Relaxed structures: Fm-3m NaF(100) on R-3m RbLuSe2(10-14)

12 cells of NaF(100) on 3 of RbLuSe2(10-14), with [011] along [20-2-1]; the film is strained by −4.1% and −4.5% in the plane and +1.6% along its normal. The learned potential PET-MAD placed the film on the substrate, for up to three pairs of terminations. DFT then relaxed up to 6 Å on each side of the interface, with the rest of the substrate held and the rest of the film rigid, and the same atoms of each slab alone.

The interface (96 F, 18 Lu, 96 Na, 18 Rb and 36 Se atoms), relaxed in r2SCAN+rVV10:
264
Lattice="0 9.2073 0 -12.3329 0 0 0 0 48" pbc="T T F"
Se -12.33 2.718 6.537
Se -8.219 2.718 6.537
Se -4.108 2.718 6.537
Rb -10.27 9.156 6.518
Rb -6.159 9.156 6.518
Rb -2.048 9.156 6.518
Se -12.331 6.46 7.009
Se -8.22 6.46 7.009
Se -4.109 6.46 7.009
Lu -10.277 4.482 7.056
Lu -6.166 4.482 7.056
Lu -2.055 4.482 7.056
Se -10.276 4.546 9.747
Se -6.165 4.546 9.747
Se -2.054 4.546 9.747
Rb -12.331 1.831 9.806
Rb -8.22 1.831 9.806
Rb -4.109 1.831 9.806
Lu -8.223 6.516 9.833
Lu -4.112 6.516 9.833
Lu -0.001 6.516 9.833
Se -10.278 8.411 10.048
Se -6.167 8.411 10.048
Se -2.056 8.411 10.048
Se -8.222 6.386 12.677
Se -4.111 6.386 12.677
Se 0 6.386 12.677
Rb -10.277 3.701 12.908
Rb -6.166 3.701 12.908
Rb -2.055 3.701 12.908
Lu -10.277 8.305 12.908
Lu -6.166 8.305 12.908
Lu -2.055 8.305 12.908
Se -8.222 1.016 13.139
Se -4.111 1.016 13.139
Se 0 1.016 13.139
Se -10.277 8.222 15.728
Se -6.166 8.222 15.728
Se -2.055 8.222 15.728
Lu -8.222 0.933 15.959
Lu -4.111 0.933 15.959
Lu 0 0.933 15.959
Rb -8.222 5.536 15.959
Rb -4.111 5.536 15.959
Rb 0 5.536 15.959
Se -10.277 2.851 16.189
Se -6.166 2.851 16.189
Se -2.055 2.851 16.189
Se -8.213 0.86 18.807
Se -4.12 0.86 18.807
Se 0 0.854 18.771
Rb -10.274 7.386 18.929
Rb -2.059 7.386 18.928
Lu -10.278 2.769 18.982
Lu -6.166 2.777 19.044
Lu -2.055 2.769 18.982
Se 0 4.681 19.126
Rb -6.167 7.379 19.079
Se -8.218 4.679 19.218
Se -4.115 4.679 19.218
Se -10.318 2.751 21.783
Se -2.016 2.751 21.783
Lu 0 4.747 21.892
Se -6.167 2.801 21.982
Lu -8.305 4.717 22.018
Lu -4.028 4.717 22.018
Rb 0 0.116 22.079
Se -10.31 6.634 22.103
Se -2.023 6.634 22.103
Rb -8.231 0.123 22.164
Rb -4.103 0.123 22.164
Se -6.167 6.51 22.404
F -8.87 4.464 24.147
F -3.464 4.464 24.147
F -0.001 4.465 24.115
Na -10.723 2.837 24.639
Na -1.612 2.837 24.638
Na -10.715 6.017 24.823
Na -1.62 6.017 24.823
F -0.001 1.308 24.959
Na -7.606 2.846 24.98
Na -4.729 2.846 24.979
F -9.204 1.323 25.116
F -3.13 1.324 25.118
Na -7.588 6.038 25.1
Na -4.747 6.037 25.1
Na -10.762 8.972 25.21
Na -1.573 8.972 25.211
F -6.167 1.287 25.331
F -0.001 7.452 25.261
F -6.167 4.409 25.42
F -9.208 7.468 25.389
F -3.127 7.469 25.388
Na -7.697 9 25.441
Na -4.638 9 25.441
F -6.167 7.556 25.582
F -10.785 2.986 27.167
F -1.55 2.985 27.176
Na -0.001 1.428 27.315
Na -9.275 1.404 27.461
Na -3.06 1.404 27.462
F -7.741 2.917 27.548
F -4.594 2.917 27.549
Na -0.001 4.442 27.54
F -10.792 5.931 27.485
F -1.543 5.93 27.484
Na -0.001 7.488 27.486
F -10.814 9.074 27.526
F -1.521 9.074 27.526
Na -6.168 1.398 27.586
Na -9.239 4.446 27.618
Na -6.168 4.442 27.581
Na -3.096 4.446 27.619
F -7.731 5.961 27.636
F -4.604 5.962 27.636
Na -9.264 7.502 27.592
Na -3.071 7.501 27.592
Na -6.168 7.503 27.716
F -7.737 9.073 27.683
F -4.598 9.073 27.683
F -0.001 1.408 29.794
F -0.001 4.429 29.832
Na -10.804 9.058 29.835
Na -1.531 9.059 29.836
F -9.274 1.395 29.867
F -6.167 1.383 29.92
F -3.061 1.395 29.868
Na -10.794 2.904 29.896
Na -7.709 2.904 29.877
Na -4.626 2.905 29.877
Na -1.541 2.905 29.893
F -9.273 4.435 29.893
F -6.167 4.439 29.913
F -3.062 4.435 29.893
Na -10.798 5.983 29.873
Na -7.713 5.976 29.913
Na -4.622 5.977 29.913
Na -1.537 5.984 29.873
F -9.268 7.512 29.91
F -3.067 7.512 29.91
F -0.001 7.509 29.861
Na -7.723 9.059 29.916
Na -4.612 9.059 29.916
F -6.167 7.517 29.962
Na -9.25 1.348 32.215
Na -6.167 1.348 32.215
Na -3.084 1.348 32.215
Na -0.001 1.348 32.215
F -10.792 2.882 32.215
F -7.709 2.882 32.215
F -4.626 2.882 32.215
F -1.542 2.882 32.215
Na -9.25 4.417 32.215
Na -6.167 4.417 32.215
Na -3.084 4.417 32.215
Na -0.001 4.417 32.215
F -10.792 5.951 32.215
F -7.709 5.951 32.215
F -4.626 5.951 32.215
F -1.542 5.951 32.215
Na -9.25 7.486 32.215
Na -6.167 7.486 32.215
Na -3.084 7.486 32.215
Na -0.001 7.486 32.215
F -10.792 9.02 32.215
F -7.709 9.02 32.215
F -4.626 9.02 32.215
F -1.542 9.02 32.215
F -9.25 1.348 34.525
F -6.167 1.348 34.525
F -3.084 1.348 34.525
F -0.001 1.348 34.525
Na -10.792 2.882 34.525
Na -7.709 2.882 34.525
Na -4.626 2.882 34.525
Na -1.542 2.882 34.525
F -9.25 4.417 34.525
F -6.167 4.417 34.525
F -3.084 4.417 34.525
F -0.001 4.417 34.525
Na -10.792 5.951 34.525
Na -7.709 5.951 34.525
Na -4.626 5.951 34.525
Na -1.542 5.951 34.525
F -9.25 7.486 34.525
F -6.167 7.486 34.525
F -3.084 7.486 34.525
F -0.001 7.486 34.525
Na -10.792 9.02 34.525
Na -7.709 9.02 34.525
Na -4.626 9.02 34.525
Na -1.542 9.02 34.525
Na -9.25 1.348 36.834
Na -6.167 1.348 36.834
Na -3.084 1.348 36.834
Na -0.001 1.348 36.834
F -10.792 2.882 36.834
F -7.709 2.882 36.834
F -4.626 2.882 36.834
F -1.542 2.882 36.834
Na -9.25 4.417 36.834
Na -6.167 4.417 36.834
Na -3.084 4.417 36.834
Na -0.001 4.417 36.834
F -10.792 5.951 36.834
F -7.709 5.951 36.834
F -4.626 5.951 36.834
F -1.542 5.951 36.834
Na -9.25 7.486 36.834
Na -6.167 7.486 36.834
Na -3.084 7.486 36.834
Na -0.001 7.486 36.834
F -10.792 9.02 36.834
F -7.709 9.02 36.834
F -4.626 9.02 36.834
F -1.542 9.02 36.834
F -12.326 1.352 39.152
F -9.242 1.352 39.152
F -6.159 1.352 39.152
F -3.076 1.352 39.152
Na -10.786 2.886 39.161
Na -7.703 2.886 39.161
Na -4.62 2.886 39.161
Na -1.536 2.886 39.161
F -12.326 4.421 39.152
F -9.242 4.421 39.152
F -6.159 4.421 39.152
F -3.076 4.421 39.152
Na -10.786 5.955 39.161
Na -7.703 5.955 39.161
Na -4.62 5.955 39.161
Na -1.536 5.955 39.161
F -12.326 7.49 39.152
F -9.242 7.49 39.152
F -6.159 7.49 39.152
F -3.076 7.49 39.152
Na -10.786 9.024 39.161
Na -7.703 9.024 39.161
Na -4.62 9.024 39.161
Na -1.536 9.024 39.161
Na -9.249 1.345 41.464
Na -6.166 1.345 41.464
Na -3.083 1.345 41.464
Na 0 1.345 41.464
F -10.79 2.88 41.512
F -7.707 2.88 41.512
F -4.623 2.88 41.512
F -1.54 2.88 41.512
Na -9.249 4.414 41.464
Na -6.166 4.414 41.464
Na -3.083 4.414 41.464
Na 0 4.414 41.464
F -10.79 5.949 41.512
F -7.707 5.949 41.512
F -4.623 5.949 41.512
F -1.54 5.949 41.512
Na -9.249 7.483 41.464
Na -6.166 7.483 41.464
Na -3.083 7.483 41.464
Na 0 7.483 41.464
F -10.79 9.019 41.512
F -7.707 9.019 41.512
F -4.623 9.019 41.512
F -1.54 9.019 41.512

The strained slab of Fm-3m NaF(100) alone (96 F and 96 Na atoms), relaxed in r2SCAN+rVV10:
192
Lattice="0 9.2073 0 -12.3329 0 0 0 0 30.24" pbc="T T F"
F -9.249 1.382 6.988
F -6.166 1.382 6.989
F -3.083 1.382 6.988
F 0 1.382 6.988
Na -10.79 2.917 7.006
Na -7.708 2.917 7.004
Na -4.625 2.917 7.003
Na -1.542 2.917 7.005
F -9.249 4.451 6.987
F -6.166 4.451 6.985
F -3.083 4.451 6.987
F 0 4.451 6.988
Na -10.791 5.986 7.002
Na -7.708 5.986 7.003
Na -4.625 5.986 7.003
Na -1.541 5.986 7.002
F -9.249 7.521 6.987
F -6.166 7.52 6.99
F -3.083 7.521 6.987
F 0 7.52 6.986
Na -10.791 9.055 7.004
Na -7.707 9.055 7.006
Na -4.625 9.055 7.006
Na -1.541 9.055 7.005
Na -9.25 1.383 9.321
Na -6.167 1.383 9.322
Na -3.084 1.383 9.321
Na -0.001 1.383 9.319
F -10.792 2.917 9.327
F -7.709 2.918 9.326
F -4.625 2.918 9.326
F -1.542 2.917 9.326
Na -9.251 4.452 9.323
Na -6.167 4.452 9.319
Na -3.084 4.452 9.322
Na -0.001 4.452 9.319
F -10.792 5.987 9.325
F -7.709 5.987 9.327
F -4.625 5.987 9.327
F -1.542 5.987 9.326
Na -9.25 7.521 9.32
Na -6.167 7.521 9.325
Na -3.084 7.521 9.321
Na -0.001 7.521 9.319
F -10.792 9.056 9.325
F -7.709 9.056 9.327
F -4.625 9.056 9.328
F -1.542 9.056 9.325
Na -10.793 5.988 11.649
Na -1.542 5.988 11.65
Na -10.793 9.057 11.65
Na -1.542 9.057 11.65
F -9.251 1.384 11.652
F -6.167 1.384 11.652
F -3.084 1.384 11.652
F -0.001 1.384 11.651
Na -10.793 2.919 11.652
Na -7.709 2.919 11.65
Na -4.626 2.919 11.65
Na -1.542 2.919 11.651
F -9.251 4.453 11.652
F -6.167 4.453 11.651
F -3.084 4.453 11.651
F -0.001 4.453 11.651
Na -7.709 5.988 11.651
Na -4.626 5.988 11.651
F -9.251 7.522 11.651
F -6.167 7.522 11.653
F -3.084 7.522 11.651
F -0.001 7.522 11.651
Na -7.709 9.057 11.653
Na -4.625 9.057 11.653
Na -9.251 1.385 13.977
Na -6.168 1.385 13.977
Na -3.084 1.385 13.977
Na -0.001 1.385 13.977
F -10.792 2.92 13.977
F -7.709 2.92 13.977
F -4.626 2.92 13.977
F -1.543 2.92 13.977
Na -9.251 4.454 13.977
Na -6.168 4.454 13.977
Na -3.084 4.454 13.977
Na -0.001 4.454 13.977
F -10.792 5.989 13.977
F -7.709 5.989 13.977
F -4.626 5.989 13.977
F -1.543 5.989 13.977
Na -9.251 7.524 13.977
Na -6.168 7.524 13.977
Na -3.084 7.524 13.977
Na -0.001 7.524 13.977
F -10.792 9.058 13.977
F -7.709 9.058 13.977
F -4.626 9.058 13.977
F -1.543 9.058 13.977
F -9.251 1.385 16.286
F -6.168 1.385 16.286
F -3.084 1.385 16.286
F -0.001 1.385 16.286
Na -10.792 2.92 16.286
Na -7.709 2.92 16.286
Na -4.626 2.92 16.286
Na -1.543 2.92 16.286
F -9.251 4.454 16.286
F -6.168 4.454 16.286
F -3.084 4.454 16.286
F -0.001 4.454 16.286
Na -10.792 5.989 16.286
Na -7.709 5.989 16.286
Na -4.626 5.989 16.286
Na -1.543 5.989 16.286
F -9.251 7.524 16.286
F -6.168 7.524 16.286
F -3.084 7.524 16.286
F -0.001 7.524 16.286
Na -10.792 9.058 16.286
Na -7.709 9.058 16.286
Na -4.626 9.058 16.286
Na -1.543 9.058 16.286
Na -9.251 1.385 18.596
Na -6.168 1.385 18.596
Na -3.084 1.385 18.596
Na -0.001 1.385 18.596
F -10.792 2.92 18.596
F -7.709 2.92 18.596
F -4.626 2.92 18.596
F -1.543 2.92 18.596
Na -9.251 4.454 18.596
Na -6.168 4.454 18.596
Na -3.084 4.454 18.596
Na -0.001 4.454 18.596
F -10.792 5.989 18.596
F -7.709 5.989 18.596
F -4.626 5.989 18.596
F -1.543 5.989 18.596
Na -9.251 7.524 18.596
Na -6.168 7.524 18.596
Na -3.084 7.524 18.596
Na -0.001 7.524 18.596
F -10.792 9.058 18.596
F -7.709 9.058 18.596
F -4.626 9.058 18.596
F -1.543 9.058 18.596
F -12.326 1.389 20.914
F -9.243 1.389 20.914
F -6.16 1.389 20.914
F -3.076 1.389 20.914
Na -10.786 2.923 20.923
Na -7.703 2.923 20.923
Na -4.62 2.923 20.923
Na -1.537 2.923 20.923
F -12.326 4.459 20.914
F -9.243 4.459 20.914
F -6.16 4.459 20.914
F -3.076 4.459 20.914
Na -10.786 5.992 20.923
Na -7.703 5.992 20.923
Na -4.62 5.992 20.923
Na -1.537 5.992 20.923
F -12.326 7.528 20.914
F -9.243 7.528 20.914
F -6.16 7.528 20.914
F -3.076 7.528 20.914
Na -10.786 9.062 20.923
Na -7.703 9.062 20.923
Na -4.62 9.062 20.923
Na -1.537 9.062 20.923
Na -9.25 1.383 23.226
Na -6.166 1.383 23.226
Na -3.083 1.383 23.226
Na 0 1.383 23.226
Na -9.25 4.452 23.226
Na -6.166 4.452 23.226
Na -3.083 4.452 23.226
Na 0 4.452 23.226
Na -9.25 7.521 23.226
Na -6.166 7.521 23.226
Na -3.083 7.521 23.226
Na 0 7.521 23.226
F -10.79 2.918 23.274
F -7.707 2.918 23.274
F -4.624 2.918 23.274
F -1.541 2.918 23.274
F -10.79 5.987 23.274
F -7.707 5.987 23.274
F -4.624 5.987 23.274
F -1.541 5.987 23.274
F -10.79 9.056 23.274
F -7.707 9.056 23.274
F -4.624 9.056 23.274
F -1.541 9.056 23.274
